Relaxed surfaces of MnSb2O6 (P-31m)

Miller indices refer to the conventional cell with roughly a = 5.2 Å, c = 4.6 Å. A slab's termination, or an adsorbate's site, needn't be the most stable one. Unless it was free, the lattice is the bulk crystal's, which may come from another functional.

A (0001) slab (8 Mn, 48 O and 16 Sb atoms), relaxed in r2SCAN:
72
Lattice="5.2161 0 0 0 9.0345 0 0 0 32.8369" pbc="T T F"
Mn 5.188 0 7.909
O 3.252 0 8.327
O 0.98 1.65 8.343
O 3.615 2.745 8.331
O 3.615 6.289 8.331
O 0.98 7.385 8.343
O 0.658 4.517 8.366
Sb 5.199 3.046 9.424
Sb 5.199 5.989 9.424
Sb 2.627 1.54 9.477
Sb 2.627 7.495 9.477
O 1.839 0 10.483
O 4.336 1.556 10.515
O 1.666 2.915 10.521
O 4.411 4.517 10.544
O 1.666 6.119 10.521
O 4.336 7.479 10.515
Mn 0.003 0 11.812
Mn 2.6 4.517 11.768
O 3.347 0 13.027
O 0.932 1.608 13.029
O 3.537 2.898 13.022
O 0.748 4.517 13.023
O 3.537 6.136 13.022
O 0.932 7.426 13.029
Sb 2.608 1.506 14.105
Sb 5.215 3.012 14.094
Sb 5.215 6.023 14.094
Sb 2.608 7.528 14.105
O 1.859 0 15.178
O 4.289 1.61 15.172
O 1.676 2.91 15.171
O 4.462 4.517 15.165
O 1.676 6.124 15.171
O 4.289 7.425 15.172
Mn 0.001 0 16.422
Mn 2.607 4.517 16.415
O 3.362 0 17.672
O 0.932 1.607 17.666
O 3.535 2.908 17.665
O 0.749 4.517 17.659
O 3.535 6.127 17.665
O 0.932 7.428 17.666
Sb 2.61 1.505 18.743
Sb 0 3.011 18.732
Sb 0 6.024 18.732
Sb 2.61 7.529 18.743
O 1.86 0 19.814
O 4.287 1.619 19.815
O 1.676 2.909 19.808
O 4.477 4.517 19.81
O 1.676 6.126 19.808
O 4.287 7.416 19.815
Mn 2.605 4.517 21.025
Mn 0.008 0 21.069
O 3.413 0 22.293
O 0.942 1.602 22.316
O 3.488 2.962 22.322
O 3.488 6.073 22.322
O 0.942 7.433 22.316
O 0.769 4.517 22.354
Sb 2.625 1.471 23.413
Sb 5.197 2.978 23.36
Sb 5.197 6.057 23.36
Sb 2.625 7.563 23.413
O 1.95 0 24.471
O 4.209 1.772 24.506
O 1.628 2.867 24.493
O 4.572 4.517 24.51
O 1.628 6.167 24.493
O 4.209 7.262 24.506
Mn 2.636 4.517 24.928

A (0001) slab (4 Mn, 24 O and 8 Sb atoms, net moment 1 μB), relaxed in r2SCAN with the first 18 atoms held:
36
Lattice="5.2161 0 0 -2.608 4.5173 0 0 0 31.5896" pbc="T T F"
O 3.357 0 11.779
O 0.93 1.61 11.779
O -1.678 2.907 11.779
Sb 2.608 1.506 12.852
Sb 0 3.012 12.852
O 1.859 0 13.924
O -0.93 1.61 13.924
O 1.678 2.907 13.924
Mn 0 0 15.171
O 3.357 0 16.418
O 0.93 1.61 16.418
O -1.678 2.907 16.418
Sb 2.608 1.506 17.491
Sb 0 3.012 17.491
O 1.859 0 18.563
O -0.93 1.61 18.563
O 1.678 2.907 18.563
Mn 0 0 19.81
O 3.285 0 7.358
O 0.965 1.672 7.358
O -1.643 2.845 7.358
Sb 2.608 1.506 8.327
Sb 0 3.012 8.327
O 1.758 0 9.508
O -0.879 1.523 9.508
O 1.729 2.995 9.508
Mn 0 0 10.425
O 3.446 0 21.169
O 0.885 1.533 21.169
O -1.723 2.985 21.169
Sb 2.608 1.506 22.182
Sb 0 3.012 22.182
O 1.92 0 23.382
O -0.96 1.663 23.382
O 1.648 2.855 23.382
Mn 0 0 23.98
